Relaxed structures from a DFT study of interstitial H near the interface of amorphous HfO2 on amorphous InGa3Zn2O8

They can include metastable forms and reference structures, such as a clean host or a free molecule. Learned potentials proposed many of the starting structures, and made any amorphous part.

A periodic cell (Ga30HHf40In10O160Zn20, charge -1), relaxed in HSE06:
261
Lattice="11 0 0 0 11 0 0 0 25.96" pbc="T T T"
O 6.229 8.405 0.015
Ga 0.859 4.836 0.153
O 0.638 1.348 0.415
Ga 1.782 9.372 0.57
O 4.489 5.747 0.749
O 4.294 10.998 0.671
O 10.264 5.846 0.923
O 0.435 8.13 0.857
O 3.413 8.463 0.912
Zn 4.768 1.897 1.004
In 9.756 2.457 1.118
O 7.717 9.966 1.267
O 1.809 5.526 1.636
Zn 7.299 0.851 1.677
O 7.171 5.856 1.699
Zn 7.062 7.976 1.768
In 9.777 9.804 1.82
O 1.042 10.386 1.965
O 6.214 2.639 2.147
Zn 5.685 4.591 2.08
Ga 4.492 9.788 2.095
Ga 1.402 1.306 2.157
O 3.15 2.044 2.195
Ga 0.494 6.78 2.244
O 0.583 3.046 2.403
O 8.986 7.787 2.36
O 9.34 0.862 2.474
Ga 8.875 5.639 2.546
In 3.448 6.779 2.454
O 8.904 3.748 2.566
Zn 2.602 3.863 2.702
O 5.207 8.098 2.854
O 5.773 0.07 2.974
O 1.703 7.86 3.129
O 4.203 4.935 3.375
O 10.581 5.814 3.535
O 3.338 10.182 3.481
Zn 7.537 2.894 3.626
Zn 4.039 1.026 3.721
Ga 1.502 9.667 3.729
Ga 0.133 4.089 3.89
O 10.27 9.657 3.97
O 1.157 0.785 4.085
O 8.18 6.074 4.31
In 10.07 0.805 4.507
In 9.019 7.989 4.504
Ga 6.727 10.691 4.476
O 1.869 4.309 4.56
Ga 5.413 7.923 4.71
O 7.069 8.925 4.688
O 8.006 1.007 4.939
O 3.455 6.937 4.875
O 10.232 2.993 5.053
O 6.581 3.614 5.088
Ga 3.429 5.092 5.16
O 3.664 2.002 5.277
Ga 7.197 5.233 5.567
O 1.585 9.326 5.574
O 5.882 6.487 5.71
O 5.839 0.292 5.966
In 1.872 1.32 6.023
Ga 2.733 8.055 6.122
Zn 5.042 2.958 6.176
O 4.537 8.751 6.32
O 9.715 7.935 6.454
O 10.785 0.368 6.552
Zn -0.001 9.356 6.696
Ga 7.435 1.156 6.767
Ga 10.409 3.445 6.824
O 4.041 4.58 6.829
Ga 4.687 10.44 7.099
O 1.011 2.682 7.338
O 7.924 5.24 7.283
O 10.508 5.187 7.332
O 2.976 0.081 7.394
Zn 5.642 7.291 7.402
O 6.31 2.381 7.565
O 9.064 2.367 7.596
Ga 9.102 6.669 7.643
O 1.994 7.461 7.682
O 8.297 10.813 7.768
Ga 9.912 0.67 8.221
O 7.386 7.713 8.202
Zn 0.886 5.931 8.34
O 5.764 10.471 8.566
In 7.659 3.672 8.701
O 0.347 9.889 8.663
Ga 4.14 4.724 8.783
Ga 7.413 9.478 8.826
O 4.517 6.739 8.861
Ga 2.138 10.444 8.924
Zn 1.708 2.724 9.057
O 3.719 2.911 9.111
Zn 5.464 1.604 9.162
O 10.164 6.969 9.248
Ga 2.828 7.461 9.4
O 5.955 4.701 9.523
O 3.429 9.261 9.488
O 2.37 5.528 9.596
O 1.871 0.834 10.056
O 9.911 1.052 10.052
O 7.157 2.128 10.11
Ga 10.684 8.778 10.05
O 8.882 9.424 10.112
In 6.269 6.694 10.166
O 6.343 8.889 10.434
O 8.812 4.254 10.464
O 1.361 7.92 10.548
Ga 4.804 9.953 10.614
O 4.792 0.761 10.718
Ga 9.488 5.958 10.733
O 1.088 3.306 10.757
Ga 8.307 0.994 11
O 8.079 6.987 11.127
In 3.311 2.07 11.164
Zn 0.417 0.447 11.306
Ga 1.857 4.896 11.512
Zn 7.277 3.502 11.629
O 3.586 4.09 11.612
Ga 7.849 8.905 11.639
O 10.893 5.441 11.763
O 0.036 9.607 11.827
O 5.098 6.708 11.876
In 10.318 3.194 12.041
O 7.573 10.779 12.158
O 4.354 9.445 12.306
Ga 1.279 8.103 12.439
O 8.447 2.135 12.491
Ga 4.759 5.084 12.524
O 2.179 6.43 12.751
O 0.198 1.481 12.883
O 2.982 1.176 13.001
O 6.221 4.116 13.022
Zn 5.558 8.194 13.126
O 1.414 4.013 13.299
O 7.456 8.424 13.343
H 8.92 5.918 13.406
O 10.772 7.669 13.508
Zn 3.404 10.355 13.623
Zn 10.248 9.53 13.76
Hf 0.063 5.672 13.904
Hf 1.69 2.236 14.046
O 9.964 3.951 14.003
O 2.238 8.67 14.045
Hf 7.452 0.745 14.085
O 4.277 5.236 14.354
Zn 8.285 6.991 14.368
O 5.81 2.002 14.723
Hf 3.18 6.92 14.672
O 8.899 10.579 14.702
O 4.951 7.904 14.947
Hf 5.643 3.96 15.083
O 0.4 10.457 15.072
O 8.557 2.02 15.335
O 1.598 5.776 15.303
O 6.11 10.586 15.274
O 3.229 2.619 15.525
O 3.263 10.66 15.543
O 7.302 4.954 15.625
O 0.688 1.923 15.778
O 10.064 5.849 15.767
Hf 9.146 3.982 15.858
Hf 10.038 0.719 16.015
Hf 4.649 0.975 16.107
O 7.923 7.787 16.101
Hf 1.639 9.382 16.16
Hf 6.17 8.801 16.41
O 2.793 7.641 16.601
O 0.061 8.027 16.772
O 0.005 3.944 17.048
O 5.433 3.902 17.096
Hf 0.678 6.1 17.073
Hf 1.905 2.891 17.186
O 10.057 10.296 17.475
O 5.99 1.146 17.62
O 5.513 7.109 17.562
Hf 9.161 8.378 17.672
O 9.636 1.755 17.829
O 8.46 4.174 17.778
Hf 6.858 5.526 17.826
O 3.541 1.767 17.887
O 4.96 9.637 17.927
O 7.499 9.578 17.88
O 2.166 10.015 17.927
O 2.194 4.761 17.998
Hf 3.721 7.997 18.441
O 1.121 1.704 18.63
O 8.269 6.755 18.67
Hf 5.309 2.751 18.835
Hf 10.099 3.554 18.91
O 10.781 5.66 18.922
O 1.701 7.436 19.012
Hf 10.1 0.34 19.204
Hf 6.428 10.838 19.179
Hf 2.705 0.411 19.328
O 6.152 4.654 19.487
O 10.145 8.349 19.517
O 3.867 6.338 19.652
O 6.945 2.025 19.814
Hf 1.802 5.546 19.916
O 4.66 0.877 19.993
O 3.306 9.345 20.101
O 8.377 10.73 20.073
O 0.785 10.706 20.184
O 0.776 3.818 20.339
O 8.929 4.454 20.328
O 9.906 1.99 20.427
O 4.193 3.383 20.441
Hf 9.471 6.449 20.436
Hf 0.969 8.697 20.486
O 6.146 9.686 20.9
O 2.397 1.496 21.159
Hf 4.742 5.271 21.195
Hf 7.576 3.252 21.262
O 0.412 6.73 21.271
O 8.057 7.633 21.317
Hf 0.592 2.188 21.502
O 2.669 5.561 21.749
Hf 8.098 9.583 21.768
Hf 4.39 9.011 21.873
O 10.253 9.401 21.919
Hf 4.226 1.957 22.004
O 6.633 4.888 22.017
O 5.276 7.139 22.008
O 2.282 8.403 22.136
O 6.225 2.129 22.518
O 9.128 5.719 22.543
O 4.284 10.926 22.546
O 8.696 2.757 22.893
O 4.233 3.93 22.906
Hf 7.222 6.665 22.959
O 0.505 3.388 23.107
Hf 1.633 6.742 23.061
O 0.427 0.883 23.241
O 7.092 8.718 23.422
O 8.655 10.703 23.458
Hf 10.642 10.108 23.71
Hf 9.706 4.279 23.79
O 3.181 1.675 24.025
O 0.363 8.191 23.984
O 4.232 8.893 24.027
Hf 7.105 2.223 24.408
O 3.085 6.326 24.414
O 0.29 5.764 24.484
O 5.769 5.955 24.482
Hf 3.944 10.834 24.573
O 6.108 0.309 24.721
Hf 1.284 2.124 24.673
Hf 4.134 4.467 24.774
O 8.383 6.794 24.779
O 8.031 4.003 24.946
O 1.938 10.322 24.989
Hf 7.487 9.89 25.098
O 5.427 3.011 25.412
Hf 10.181 7.342 25.376
Hf 4.599 7.436 25.371
O 10.67 3.477 25.511
O 2.322 3.794 25.461
O 9.598 9.418 25.471
Zn 7.242 5.52 25.791
O 8.23 1.397 25.907

A periodic cell (Ga30Hf40In10O160Zn20), relaxed in r2SCAN:
260
Lattice="11 0 0 0 11 0 0 0 25.96" pbc="T T T"
O 6.308 8.388 0.012
Ga 0.867 4.847 0.2
O 0.612 1.312 0.369
Ga 1.816 9.338 0.562
O 4.513 5.741 0.73
O 4.293 10.976 0.664
O 0.583 7.997 0.799
O 3.46 8.455 0.92
Zn 4.762 1.88 0.997
O 10.266 5.823 0.954
In 9.715 2.437 1.088
O 7.682 9.966 1.342
Zn 7.267 0.852 1.736
O 1.827 5.496 1.689
O 7.17 5.857 1.718
Zn 7.078 7.965 1.8
In 9.769 9.827 1.845
O 1.01 10.344 1.933
Ga 1.375 1.28 2.129
O 6.228 2.594 2.138
Zn 5.734 4.55 2.138
Ga 4.502 9.765 2.106
O 3.135 2.006 2.167
Ga 0.499 6.76 2.28
O 9.043 7.786 2.325
O 0.568 3.02 2.376
O 9.325 0.869 2.486
Ga 8.884 5.6 2.537
In 3.462 6.761 2.459
O 8.886 3.716 2.557
Zn 2.608 3.822 2.679
O 5.232 8.068 2.865
O 5.747 0.049 3.01
O 1.691 7.849 3.167
O 4.218 4.88 3.353
O 3.316 10.154 3.468
Zn 7.578 2.821 3.649
O 10.573 5.785 3.566
Zn 4.019 0.994 3.705
Ga 1.479 9.659 3.735
Ga 0.136 4.051 3.886
O 10.287 9.645 3.996
O 1.152 0.751 4.064
O 8.149 6.061 4.279
In 10.064 0.79 4.533
O 1.874 4.25 4.543
In 9.048 7.948 4.491
Ga 6.726 10.653 4.498
Ga 5.456 7.868 4.72
O 7.099 8.887 4.685
O 3.48 6.885 4.842
O 7.991 0.99 4.944
O 10.201 2.956 5.03
O 6.525 3.616 4.993
Ga 3.435 5.036 5.127
O 3.657 1.97 5.256
Ga 7.206 5.183 5.555
O 1.599 9.313 5.59
O 5.92 6.46 5.768
O 5.87 0.215 6.021
In 1.878 1.264 6.026
Zn 5.051 2.916 6.116
Ga 2.748 8.016 6.081
O 4.547 8.685 6.311
O 9.697 7.911 6.464
O 10.819 0.317 6.577
Zn 10.999 9.307 6.689
Ga 7.455 1.115 6.81
Ga 10.366 3.398 6.811
O 4.034 4.545 6.796
Ga 4.717 10.354 7.123
O 8.008 5.1 7.229
O 10.573 5.178 7.165
O 1.01 2.688 7.301
O 3.018 0.024 7.391
O 9.052 2.243 7.529
O 6.279 2.362 7.497
Zn 5.637 7.257 7.453
Ga 9.138 6.558 7.579
O 2.02 7.417 7.662
O 8.306 10.695 7.786
Ga 9.901 0.607 8.238
Zn 0.981 5.82 8.162
O 7.418 7.545 8.299
O 5.747 10.174 8.617
Ga 4.217 4.706 8.7
O 0.351 9.79 8.67
In 7.705 3.593 8.766
Ga 7.462 9.347 8.84
O 4.523 6.709 8.917
Ga 2.148 10.371 8.887
Zn 1.705 2.704 9.007
Zn 5.387 1.66 9.102
O 3.717 2.932 9.105
O 10.158 6.872 9.204
O 5.983 4.659 9.402
Ga 2.816 7.412 9.403
O 2.352 5.484 9.548
O 3.378 9.193 9.576
O 7.151 1.92 9.847
O 1.874 0.818 9.932
O 9.433 3.875 10.014
Ga 10.705 8.64 10.021
O 9.895 0.938 10.086
In 6.374 6.58 10.202
O 8.921 9.196 10.177
Ga 9.656 5.626 10.501
O 6.458 8.769 10.535
O 4.73 0.696 10.593
O 1.315 7.812 10.596
Ga 4.872 9.882 10.556
O 1.284 3.174 10.817
Ga 8.263 1.212 10.997
In 3.308 2.068 11.129
Zn 0.49 0.423 11.165
O 8.041 5.9 11.306
Ga 1.911 4.925 11.365
O 3.551 4.075 11.741
O 0.029 5.328 11.688
Ga 7.882 9.164 11.724
O 0.066 9.609 11.847
O 5.185 6.595 11.917
In 10.448 3.094 11.974
O 7.594 10.934 12.192
O 4.561 9.417 12.325
O 8.424 2.324 12.476
Zn 7.83 4.35 12.53
Ga 1.149 8.09 12.48
Ga 4.835 4.982 12.592
O 2.09 6.362 12.799
O 2.966 1.083 12.907
O 0.128 1.269 12.908
Zn 5.699 8.064 13.124
O 7.657 8.181 13.192
O 6.147 3.904 13.263
O 10.625 7.473 13.429
Zn 10.349 10.452 13.446
O 1.114 3.718 13.467
Zn 3.473 10.293 13.543
O 9.447 4.424 13.688
Hf 0.183 5.556 13.844
O 2.158 8.691 14.003
Hf 7.397 1.008 14.068
Hf 1.788 2.019 14.179
O 4.21 5.283 14.36
Zn 9.017 7.669 14.483
Hf 3.149 6.957 14.656
O 8.82 10.793 14.652
O 4.943 7.924 14.91
O 5.707 1.912 14.966
O 0.25 10.486 15.141
O 6.166 10.517 15.221
O 8.566 2.23 15.303
Hf 5.29 3.856 15.261
O 1.602 5.764 15.311
O 3.033 10.884 15.375
O 3.159 2.894 15.492
O 10.021 5.954 15.619
O 7.041 4.973 15.711
Hf 8.914 4.215 15.79
O 0.69 1.871 15.873
Hf 9.944 0.834 16.09
O 8.048 7.979 16.085
Hf 1.567 9.448 16.148
Hf 4.726 0.593 16.287
Hf 6.186 8.765 16.35
O 2.711 7.692 16.572
O 10.981 8.098 16.793
O 10.948 4.033 16.956
Hf 0.625 6.173 17.041
Hf 1.882 2.984 17.196
O 5.266 4.002 17.256
O 4.728 9.777 17.449
O 9.922 10.4 17.54
O 5.488 7.204 17.592
O 6.039 1.168 17.726
O 8.421 4.284 17.733
Hf 9.088 8.489 17.798
O 3.508 1.778 17.871
O 9.567 1.848 17.874
Hf 6.764 5.56 17.886
O 2.087 10.134 17.89
O 2.146 4.849 17.99
O 7.333 9.579 18.028
Hf 3.671 8.073 18.408
O 1.058 1.802 18.671
O 8.201 6.816 18.682
Hf 5.272 2.775 18.898
Hf 10.088 3.642 18.866
O 10.746 5.75 18.878
O 1.689 7.544 19.026
Hf 10.165 0.465 19.249
Hf 2.694 0.483 19.349
Hf 6.562 0.002 19.36
O 6.137 4.683 19.563
O 3.856 6.404 19.64
O 10.116 8.4 19.58
O 6.978 2.076 19.868
Hf 1.798 5.64 19.912
O 4.67 0.928 20.022
O 3.455 9.427 20.011
O 8.878 4.502 20.246
O 0.822 10.739 20.193
O 8.469 10.81 20.164
O 0.747 3.929 20.323
Hf 9.454 6.468 20.442
O 9.887 2.095 20.473
O 4.148 3.428 20.466
Hf 0.911 8.742 20.544
O 6.218 9.789 21.013
O 2.373 1.585 21.159
Hf 4.737 5.316 21.214
Hf 7.626 3.305 21.318
O 0.401 6.761 21.28
O 8.079 7.678 21.336
Hf 0.58 2.332 21.535
O 2.669 5.601 21.745
Hf 4.409 9.049 21.86
Hf 8.177 9.616 21.86
O 5.316 7.188 22.005
O 10.317 9.456 21.973
Hf 4.202 2.012 22.054
O 6.626 4.904 22.059
O 2.314 8.432 22.096
O 6.218 2.15 22.521
O 9.13 5.68 22.452
O 4.221 10.958 22.531
O 4.228 3.981 22.931
O 8.69 2.829 22.971
Hf 7.26 6.672 22.963
O 0.471 3.492 23.142
Hf 1.649 6.764 23.084
O 0.449 0.942 23.233
O 7.266 8.695 23.529
O 8.721 10.758 23.525
Hf 10.715 10.159 23.788
Hf 9.642 4.398 23.912
O 3.171 1.705 24.041
O 0.35 8.197 23.976
O 4.292 8.913 24.014
Hf 7.098 2.195 24.418
O 3.116 6.366 24.405
O 0.326 5.787 24.517
O 5.81 5.97 24.48
Hf 3.927 10.845 24.567
O 6.072 0.297 24.677
Hf 1.264 2.187 24.674
O 8.516 6.494 24.726
Hf 4.144 4.488 24.824
O 1.914 10.271 24.954
O 8.041 3.893 25.127
Hf 7.516 9.977 25.177
O 5.419 2.995 25.411
Hf 10.205 7.352 25.409
Hf 4.653 7.457 25.372
O 10.68 3.491 25.538
O 2.334 3.821 25.491
O 9.629 9.404 25.545
Zn 7.198 5.463 25.826
O 8.201 1.239 25.884
